Relaxed structures from a DFT study of In on Zn's site at the threading mixed (a+c) dislocation in ZnO (P63mc)

They can include metastable forms and reference structures, such as a clean host or a free molecule. Learned potentials proposed many of the starting structures, and made any amorphous part.

Carriers that the clean core traps (336 O and 336 Zn atoms, charge -2), relaxed in r2SCAN:
672
Lattice="19.4025 -19.5811 2.2742 19.1206 19.5811 -3.3933 0 0 10.4225" pbc="T T T"
O 21.897 9.299 -1.959
O 17.096 12.112 -2.019
O 23.553 12.126 -1.984
O 15.594 15.003 -1.969
O 20.344 12.106 -1.93
Zn 28.366 7.479 -1.754
O 18.889 14.92 -1.828
O 22.131 14.928 -1.817
Zn 13.815 10.291 -1.672
Zn 26.733 10.245 -1.601
O 17.651 17.726 -1.614
O 20.867 17.715 -1.607
Zn 15.456 13.081 -1.475
Zn 26.887 4.739 -1.354
Zn 25.156 7.483 -1.416
Zn 17.018 10.215 -1.433
Zn 23.513 10.259 -1.383
Zn 25.183 13.055 -1.397
Zn 18.69 7.417 -1.315
Zn 21.95 7.454 -1.278
Zn 20.275 10.228 -1.33
Zn 18.708 13.019 -1.306
Zn 21.956 13.04 -1.281
Zn 17.243 15.825 -1.191
Zn 20.514 4.662 -1.105
Zn 23.738 4.677 -1.141
Zn 20.509 15.824 -1.129
Zn 35.743 0.899 -0.978
Zn 32.54 1.284 -0.956
Zn 28.881 2.091 -1.025
Zn 25.752 1.911 -0.905
Zn 19.266 18.618 -0.895
Zn 19.356 1.9 -0.824
Zn 22.557 1.897 -0.832
Zn 30.662 -0.538 -0.747
O 32.906 4.762 -0.656
Zn 21.328 -0.894 -0.488
Zn 24.528 -0.892 -0.517
Zn 27.7 -0.841 -0.531
O 8.451 1.939 -0.518
O 11.651 1.884 -0.538
Zn 34.596 3.75 -0.429
O 7.218 4.706 -0.29
Zn 26.582 -3.669 -0.173
Zn 13.012 0.561 -0.224
O 31.694 -4.398 -0.143
O 10.549 4.625 -0.132
O 9.028 7.479 -0.089
Zn 29.871 -3.546 0.018
Zn 3.649 0.913 0.029
Zn 6.848 0.929 0.011
Zn 10.028 0.876 -0.004
O 29.883 4.761 0.038
O 10.694 10.323 0.048
Zn 28.385 -6.429 0.147
Zn 17.031 -3.748 0.154
Zn 5.587 3.732 0.244
O 12.306 7.388 0.16
O 28.272 7.527 0.212
Zn 8.834 3.714 0.302
O 13.956 4.404 0.345
O 13.868 10.311 0.325
Zn 31.58 3.953 0.435
Zn 7.366 6.542 0.432
O 26.665 10.291 0.367
Zn 31.619 -6.321 0.455
Zn 12.126 3.575 0.507
O 15.472 7.363 0.477
O 15.505 13.119 0.516
O 26.854 4.71 0.612
Zn 10.597 6.471 0.596
Zn 29.944 6.619 0.633
O 25.12 7.486 0.552
O 17.055 10.234 0.555
O 20.28 10.243 0.65
O 23.483 10.283 0.591
O 25.124 13.11 0.577
Zn 15.579 -6.58 0.697
O 12.351 -4.732 0.653
O 33.828 -1.722 0.667
O 18.719 7.405 0.672
O 21.95 7.445 0.699
O 18.721 13.056 0.678
O 21.932 13.081 0.696
O 10.746 -7.497 0.815
O 17.249 4.546 0.771
O 23.745 4.644 0.835
Zn 12.233 9.283 0.785
Zn 28.336 9.377 0.829
O 17.265 15.886 0.799
Zn 33.324 -3.642 0.864
O 28.958 1.973 0.949
O 20.534 4.619 0.88
Zn 13.826 6.327 0.928
O 20.492 15.881 0.854
Zn 14.007 -9.361 0.956
O 35.757 0.999 1.007
O 32.567 1.362 1.016
Zn 13.797 12.203 0.951
Zn 14.051 -3.913 1.054
O 25.791 1.852 1.079
Zn 26.775 6.598 1.096
Zn 15.397 9.267 1.063
Zn 25.121 9.351 1.139
O 19.235 18.685 1.085
O 7.592 -7.474 1.198
Zn 12.426 -6.595 1.235
O 9.296 -4.696 1.221
O 30.616 -0.559 1.207
O 16.166 1.71 1.179
O 19.378 1.825 1.162
O 22.586 1.842 1.152
Zn 28.493 3.846 1.173
Zn 17.073 6.469 1.248
Zn 18.651 9.297 1.246
Zn 17.062 12.106 1.2
Zn 15.558 14.955 1.239
Zn 23.578 6.536 1.328
Zn 21.905 9.324 1.276
Zn 20.33 12.103 1.3
Zn 23.561 12.13 1.254
Zn 10.82 -9.35 1.416
O 27.718 -0.923 1.441
Zn 35.489 -0.928 1.402
Zn 15.581 3.621 1.351
Zn 20.342 6.521 1.374
Zn 18.868 14.888 1.395
Zn 22.114 14.906 1.416
O 6.197 -4.641 1.477
O 11.323 -1.956 1.519
O 21.346 -0.967 1.495
O 24.554 -0.958 1.464
Zn 25.368 3.737 1.482
O 34.527 3.879 1.528
O 14.916 -1.396 1.55
O 18.122 -1.029 1.558
Zn 32.499 -0.634 1.577
Zn 18.898 3.722 1.551
Zn 22.16 3.732 1.58
Zn 17.634 17.662 1.611
Zn 20.844 17.676 1.622
Zn 9.252 -6.581 1.715
O 8.16 -1.83 1.66
O 12.966 0.58 1.733
Zn 10.948 -3.846 1.773
O 23.357 -3.754 1.783
O 26.624 -3.747 1.819
O 4.958 -1.837 1.752
Zn 27.452 1.003 1.786
Zn 30.688 1.493 1.789
Zn 34.228 1.96 1.815
O 20.137 -3.764 1.866
Zn 17.824 0.901 1.924
Zn 20.997 0.942 1.896
Zn 24.212 0.949 1.86
O 20.135 -14.892 2.045
O 23.354 -14.884 1.961
O 21.905 -6.549 2.039
O 25.149 -6.536 2.006
O 29.958 -3.645 2.024
O 10.045 0.947 1.969
O 3.671 0.957 2.011
O 6.875 0.979 1.99
O 21.899 -12.116 2.121
O 25.147 -12.096 2.084
O 23.57 -9.326 2.104
O 26.833 -9.298 2.14
O 28.423 -6.472 2.135
O 16.968 -3.889 2.115
Zn 7.82 -3.719 2.095
Zn 14.852 0.624 2.1
O 20.341 -9.345 2.221
O 18.694 -6.597 2.237
Zn 4.623 -3.725 2.232
Zn 22.968 -1.853 2.209
Zn 26.17 -1.842 2.203
Zn 29.399 -1.722 2.166
O 5.609 3.778 2.229
Zn 19.843 -18.697 2.345
O 16.979 -14.833 2.259
O 18.691 -12.096 2.302
Zn 19.769 -1.861 2.274
Zn 13.041 -1.454 2.339
Zn 9.82 -0.976 2.346
O 31.384 3.674 2.287
O 8.875 3.778 2.293
Zn 16.585 -1.977 2.374
Zn 6.58 -0.923 2.43
O 7.386 6.579 2.415
O 17.114 -9.336 2.501
O 31.678 -6.322 2.46
Zn 21.772 -4.646 2.53
Zn 24.993 -4.627 2.495
Zn 3.356 -0.94 2.477
O 12.206 3.671 2.511
Zn 21.767 -15.881 2.55
O 15.483 -12.083 2.644
Zn 28.287 -4.544 2.61
Zn 33.055 4.641 2.601
O 10.636 6.504 2.584
O 29.858 6.526 2.601
Zn 18.582 -15.906 2.677
Zn 23.538 -13.057 2.682
Zn 25.205 -10.232 2.734
Zn 23.542 -7.442 2.68
Zn 26.784 -7.402 2.712
O 15.49 -6.552 2.662
Zn 18.634 -4.696 2.714
Zn 11.73 1.741 2.679
Zn 2.071 1.851 2.736
Zn 5.279 1.882 2.705
Zn 8.489 1.873 2.713
Zn 20.325 -13.08 2.786
Zn 21.985 -10.267 2.781
Zn 28.443 -10.224 2.83
Zn 20.354 -7.472 2.804
O 12.274 9.285 2.782
O 28.264 9.316 2.796
O 13.919 -9.312 2.922
Zn 30.033 -7.351 2.907
O 13.849 -3.672 2.913
O 33.403 -3.566 2.872
Zn 7.238 4.677 2.935
O 13.88 6.323 2.932
Zn 17.153 -13.046 3.044
Zn 18.783 -10.259 2.979
Zn 31.589 -4.4 3.039
O 13.854 12.198 2.953
O 12.313 -12.055 3.125
Zn 17.167 -7.473 3.103
O 28.36 3.703 3.142
Zn 10.535 4.583 3.078
O 26.701 6.521 3.065
Zn 9.008 7.475 3.129
O 15.44 9.248 3.06
O 25.082 9.315 3.109
O 12.333 -6.51 3.203
Zn 15.507 -4.662 3.208
O 17.11 6.429 3.239
O 18.673 9.278 3.231
O 17.096 12.112 3.192
O 23.553 12.126 3.227
O 15.594 15.003 3.242
Zn 15.594 -10.252 3.331
Zn 30.054 4.694 3.285
O 23.54 6.481 3.304
O 21.897 9.299 3.253
Zn 10.655 10.331 3.262
O 20.344 12.106 3.281
O 10.734 -9.285 3.383
O 35.46 -0.858 3.38
O 15.646 3.54 3.358
O 20.341 6.477 3.355
Zn 12.244 7.378 3.368
O 18.889 14.92 3.383
O 22.131 14.928 3.395
Zn 13.99 -13.003 3.49
O 32.426 -0.591 3.54
O 18.907 3.654 3.542
O 25.292 3.651 3.457
Zn 13.844 4.404 3.526
Zn 28.366 7.479 3.457
Zn 13.815 10.291 3.54
Zn 14.006 -7.47 3.569
O 22.126 3.66 3.562
Zn 26.733 10.245 3.61
O 17.651 17.726 3.597
O 20.867 17.715 3.604
O 9.165 -6.507 3.684
O 10.806 -3.711 3.737
Zn 15.411 7.355 3.689
Zn 15.456 13.081 3.736
Zn 12.41 -10.22 3.785
O 24.144 0.863 3.842
O 27.36 0.902 3.775
O 30.607 1.342 3.759
O 34.225 2.087 3.789
Zn 25.156 7.483 3.795
Zn 17.018 10.215 3.778
Zn 23.513 10.259 3.829
Zn 25.183 13.055 3.814
Zn 12.516 -4.676 3.902
Zn 33.817 -1.859 3.879
O 17.783 0.827 3.901
O 20.951 0.863 3.876
Zn 26.887 4.739 3.857
Zn 18.69 7.417 3.897
Zn 21.95 7.454 3.933
Zn 20.275 10.228 3.881
Zn 18.708 13.019 3.906
Zn 21.956 13.04 3.93
Zn 17.21 4.601 3.98
Zn 17.243 15.825 4.021
Zn 10.842 -7.453 4.062
O 7.732 -3.639 4.067
O 14.774 0.57 4.06
Zn 20.514 4.662 4.106
Zn 23.738 4.677 4.071
Zn 20.509 15.824 4.082
O 4.571 -3.662 4.21
O 22.92 -1.924 4.189
O 26.127 -1.918 4.183
O 29.314 -1.873 4.158
Zn 35.743 0.898 4.234
Zn 28.881 2.092 4.187
O 19.858 -18.64 4.328
O 19.718 -1.937 4.252
O 12.956 -1.322 4.301
O 9.73 -0.885 4.333
Zn 32.538 1.287 4.253
Zn 25.752 1.911 4.307
Zn 19.266 18.618 4.316
Zn 7.632 -7.46 4.443
O 16.587 -2.105 4.351
O 6.51 -0.85 4.411
Zn 16.151 1.851 4.388
Zn 19.356 1.9 4.387
Zn 22.557 1.897 4.379
O 21.775 -15.834 4.53
Zn 9.329 -4.722 4.468
O 21.711 -4.692 4.505
O 24.961 -4.668 4.479
O 3.308 -0.875 4.457
Zn 30.661 -0.537 4.466
O 28.291 -4.593 4.609
O 32.906 4.762 4.555
O 18.57 -15.837 4.652
O 23.538 -13.022 4.661
O 25.206 -10.216 4.715
O 23.516 -7.451 4.657
O 26.793 -7.41 4.699
O 18.537 -4.759 4.681
Zn 6.193 -4.66 4.717
Zn 21.328 -0.894 4.723
Zn 24.528 -0.892 4.694
Zn 27.7 -0.841 4.679
O 2.025 1.909 4.714
O 5.236 1.937 4.684
O 8.451 1.939 4.693
O 11.651 1.884 4.673
O 20.304 -13.04 4.761
O 21.958 -10.249 4.755
O 28.47 -10.209 4.82
O 20.291 -7.487 4.773
Zn 11.246 -2.076 4.761
Zn 14.889 -1.306 4.782
Zn 18.108 -0.915 4.781
Zn 34.595 3.75 4.782
O 18.729 -10.249 4.947
O 30.085 -7.355 4.909
Zn 8.124 -1.879 4.891
O 7.218 4.706 4.921
O 17.102 -13.002 5.009
Zn 23.338 -3.686 5.01
Zn 26.582 -3.669 5.038
Zn 4.93 -1.873 4.983
Zn 13.012 0.561 4.988
Zn 18.279 -17.74 5.096
O 17.072 -7.51 5.07
O 31.694 -4.398 5.069
Zn 20.14 -3.681 5.098
O 10.549 4.625 5.079
O 9.028 7.479 5.122
Zn 23.395 -14.915 5.194
Zn 25.137 -6.483 5.237
O 15.346 -4.772 5.164
Zn 29.871 -3.546 5.229
Zn 3.648 0.913 5.241
Zn 6.848 0.929 5.222
Zn 10.028 0.876 5.207
O 29.883 4.761 5.25
Zn 20.201 -14.932 5.284
Zn 25.158 -12.096 5.314
O 15.511 -10.272 5.297
Zn 23.583 -9.297 5.339
Zn 21.916 -6.493 5.274
O 10.694 10.323 5.26
Zn 21.94 -12.12 5.359
Zn 26.82 -9.274 5.365
Zn 28.385 -6.428 5.358
Zn 17.031 -3.748 5.365
O 12.306 7.388 5.371
O 28.272 7.527 5.423
Zn 17.077 -14.896 5.505
O 13.893 -13.047 5.454
Zn 18.763 -12.113 5.546
Zn 20.382 -9.32 5.463
O 13.897 -7.521 5.534
Zn 18.735 -6.539 5.482
Zn 5.587 3.732 5.455
Zn 8.834 3.714 5.513
O 13.868 10.311 5.536
Zn 31.58 3.955 5.647
O 13.956 4.404 5.556
Zn 7.366 6.542 5.643
O 26.665 10.291 5.578
Zn 17.185 -9.345 5.745
Zn 31.619 -6.321 5.667
Zn 12.126 3.575 5.718
O 15.472 7.363 5.688
O 15.505 13.118 5.727
O 12.32 -10.271 5.75
O 26.854 4.71 5.823
Zn 10.597 6.471 5.807
Zn 29.944 6.619 5.844
O 25.12 7.486 5.763
O 17.055 10.234 5.766
O 23.483 10.283 5.802
O 25.124 13.111 5.788
Zn 15.578 -12.135 5.888
Zn 15.579 -6.58 5.909
O 12.351 -4.732 5.864
O 33.828 -1.721 5.879
O 18.719 7.405 5.883
O 21.95 7.445 5.91
O 20.28 10.243 5.861
O 18.721 13.056 5.889
O 21.933 13.081 5.907
O 10.746 -7.497 6.027
O 17.249 4.546 5.983
O 23.745 4.644 6.046
Zn 12.233 9.283 5.997
Zn 28.336 9.377 6.04
O 17.265 15.886 6.011
Zn 33.325 -3.641 6.075
O 20.534 4.619 6.091
Zn 13.826 6.327 6.139
O 20.492 15.881 6.066
Zn 14.007 -9.361 6.168
O 35.757 0.999 6.218
O 32.566 1.364 6.225
O 28.958 1.973 6.16
Zn 13.797 12.203 6.162
Zn 14.051 -3.912 6.266
O 25.791 1.852 6.29
Zn 26.775 6.598 6.307
Zn 15.397 9.267 6.274
Zn 25.121 9.351 6.35
O 19.235 18.685 6.296
Zn 12.419 -12.117 6.37
O 7.592 -7.474 6.409
Zn 12.426 -6.594 6.446
O 9.296 -4.696 6.432
O 30.616 -0.558 6.419
O 16.166 1.71 6.39
O 19.378 1.825 6.373
O 22.587 1.842 6.363
Zn 28.493 3.846 6.384
Zn 17.062 12.106 6.411
Zn 17.073 6.469 6.46
Zn 23.578 6.536 6.539
Zn 18.651 9.297 6.458
Zn 21.905 9.324 6.487
Zn 20.33 12.103 6.511
Zn 23.561 12.13 6.465
Zn 15.558 14.954 6.45
Zn 10.82 -9.35 6.627
Zn 35.489 -0.928 6.614
Zn 15.581 3.621 6.562
Zn 20.342 6.521 6.585
Zn 18.867 14.888 6.606
Zn 22.114 14.906 6.627
O 6.197 -4.641 6.688
O 11.323 -1.956 6.731
O 21.346 -0.967 6.707
O 24.554 -0.958 6.675
O 27.717 -0.923 6.652
Zn 25.368 3.738 6.694
O 34.527 3.879 6.739
O 14.916 -1.396 6.762
O 18.122 -1.029 6.77
Zn 32.5 -0.631 6.787
Zn 18.898 3.722 6.763
Zn 22.16 3.732 6.792
Zn 17.634 17.662 6.823
Zn 20.844 17.676 6.833
Zn 9.252 -6.581 6.927
O 8.16 -1.83 6.871
O 12.966 0.58 6.944
Zn 10.948 -3.846 6.985
O 23.357 -3.754 6.994
O 26.624 -3.747 7.03
O 4.958 -1.837 6.964
Zn 27.452 1.002 6.998
Zn 30.689 1.496 7.002
Zn 34.228 1.96 7.025
O 18.229 -17.671 7.072
O 20.137 -3.764 7.077
Zn 17.824 0.901 7.135
Zn 20.997 0.942 7.108
Zn 24.213 0.949 7.071
O 23.354 -14.884 7.172
O 21.905 -6.549 7.25
O 25.149 -6.536 7.217
O 29.958 -3.645 7.235
O 10.045 0.947 7.18
O 3.671 0.957 7.222
O 6.875 0.979 7.202
O 20.135 -14.892 7.256
O 21.899 -12.116 7.332
O 25.147 -12.096 7.295
O 23.57 -9.326 7.316
O 28.423 -6.472 7.346
O 16.968 -3.889 7.326
Zn 7.82 -3.719 7.306
Zn 14.852 0.624 7.311
O 20.341 -9.345 7.432
O 26.833 -9.298 7.351
O 18.694 -6.597 7.449
Zn 4.623 -3.725 7.444
Zn 22.968 -1.853 7.421
Zn 26.17 -1.842 7.415
Zn 29.399 -1.722 7.378
O 5.609 3.778 7.44
O 16.979 -14.834 7.47
O 18.691 -12.096 7.514
Zn 19.769 -1.861 7.485
O 31.384 3.672 7.5
O 8.875 3.778 7.504
Zn 19.843 -18.697 7.557
Zn 16.585 -1.977 7.585
Zn 13.041 -1.453 7.55
Zn 9.82 -0.976 7.557
Zn 6.58 -0.923 7.641
O 7.386 6.579 7.627
O 17.114 -9.336 7.712
O 31.678 -6.322 7.671
Zn 21.773 -4.646 7.741
Zn 24.993 -4.627 7.707
Zn 3.356 -0.94 7.689
O 12.206 3.671 7.723
Zn 21.767 -15.882 7.761
Zn 28.287 -4.544 7.821
Zn 33.056 4.64 7.813
O 10.636 6.504 7.796
O 29.857 6.525 7.812
Zn 18.582 -15.906 7.888
Zn 23.538 -13.057 7.893
O 15.483 -12.083 7.855
Zn 25.205 -10.232 7.946
Zn 23.542 -7.442 7.891
Zn 26.784 -7.402 7.923
O 15.49 -6.552 7.874
Zn 18.634 -4.696 7.926
Zn 11.73 1.741 7.891
Zn 2.071 1.851 7.947
Zn 5.279 1.882 7.916
Zn 8.489 1.873 7.924
Zn 20.325 -13.08 7.998
Zn 21.985 -10.267 7.993
Zn 28.443 -10.224 8.042
Zn 20.354 -7.472 8.015
O 12.274 9.285 7.993
O 28.264 9.316 8.007
O 13.919 -9.312 8.133
Zn 30.033 -7.351 8.118
O 13.849 -3.672 8.124
O 33.404 -3.567 8.083
Zn 7.238 4.677 8.146
O 13.88 6.323 8.143
Zn 18.783 -10.259 8.19
O 13.854 12.198 8.164
Zn 17.152 -13.046 8.255
O 12.313 -12.055 8.336
Zn 17.167 -7.473 8.314
Zn 31.589 -4.4 8.25
Zn 10.535 4.583 8.29
O 26.701 6.52 8.276
Zn 9.008 7.475 8.341
O 15.44 9.248 8.271
O 25.082 9.315 8.32
O 12.333 -6.51 8.414
Zn 15.506 -4.663 8.419
O 28.36 3.703 8.354
O 17.11 6.429 8.45
O 18.673 9.278 8.442
Zn 15.594 -10.252 8.542
Zn 30.054 4.694 8.497
O 23.54 6.481 8.515
Zn 10.655 10.331 8.474
O 10.734 -9.285 8.595
O 35.461 -0.858 8.592
O 15.646 3.54 8.569
O 20.341 6.477 8.566
Zn 12.244 7.378 8.579
Zn 13.991 -13.003 8.701
O 25.292 3.651 8.668
Zn 13.844 4.404 8.737
Zn 14.006 -7.47 8.781
O 32.427 -0.591 8.75
O 18.907 3.654 8.753
O 22.126 3.66 8.774
O 9.165 -6.508 8.895
O 10.806 -3.711 8.949
Zn 15.411 7.355 8.9
Zn 12.41 -10.22 8.996
O 27.36 0.902 8.987
O 30.608 1.343 8.972
O 34.224 2.087 9
Zn 12.516 -4.676 9.113
Zn 33.817 -1.86 9.089
O 17.783 0.827 9.112
O 20.951 0.863 9.088
O 24.144 0.863 9.053
Zn 17.21 4.601 9.192
Zn 10.842 -7.453 9.273
O 7.732 -3.639 9.279
O 14.774 0.57 9.272
O 4.571 -3.662 9.422
O 22.92 -1.924 9.4
O 26.127 -1.918 9.394
O 29.314 -1.873 9.369
O 19.858 -18.64 9.539
O 19.718 -1.937 9.464
O 12.956 -1.322 9.513
O 9.73 -0.885 9.544
O 16.587 -2.105 9.562
O 6.51 -0.85 9.623
Zn 16.152 1.851 9.6
O 21.775 -15.834 9.741
Zn 7.632 -7.46 9.654
Zn 9.329 -4.722 9.68
O 21.711 -4.692 9.716
O 24.961 -4.668 9.69
O 3.308 -0.875 9.669
O 28.291 -4.594 9.82
O 18.57 -15.837 9.864
O 23.538 -13.022 9.872
O 25.206 -10.216 9.927
O 23.516 -7.451 9.868
O 26.793 -7.41 9.911
O 18.537 -4.759 9.893
Zn 6.192 -4.66 9.928
O 2.025 1.909 9.926
O 5.236 1.937 9.896
O 20.304 -13.04 9.972
O 21.958 -10.25 9.967
O 28.47 -10.209 10.031
O 20.291 -7.487 9.984
Zn 11.246 -2.076 9.972
Zn 14.889 -1.306 9.993
Zn 18.108 -0.915 9.992
O 30.085 -7.355 10.12
Zn 8.124 -1.879 10.102
O 17.102 -13.002 10.22
O 18.729 -10.249 10.158
Zn 23.338 -3.686 10.221
Zn 4.93 -1.873 10.194
Zn 18.279 -17.74 10.307
O 17.072 -7.51 10.282
Zn 20.14 -3.681 10.31
Zn 23.395 -14.915 10.406
Zn 25.137 -6.483 10.448
O 15.346 -4.772 10.375
Zn 20.201 -14.932 10.495
Zn 25.158 -12.096 10.525
O 15.511 -10.272 10.508
Zn 21.916 -6.493 10.486
Zn 21.94 -12.12 10.571
Zn 23.583 -9.298 10.55
Zn 26.82 -9.274 10.577
Zn 17.077 -14.895 10.716
O 13.893 -13.048 10.665
Zn 20.383 -9.319 10.674
O 13.897 -7.521 10.745
Zn 18.735 -6.539 10.693
Zn 18.763 -12.113 10.758
O 12.32 -10.271 10.961
Zn 17.185 -9.345 10.956
Zn 15.578 -12.135 11.1
Zn 12.42 -12.117 11.582
O 18.229 -17.67 12.283
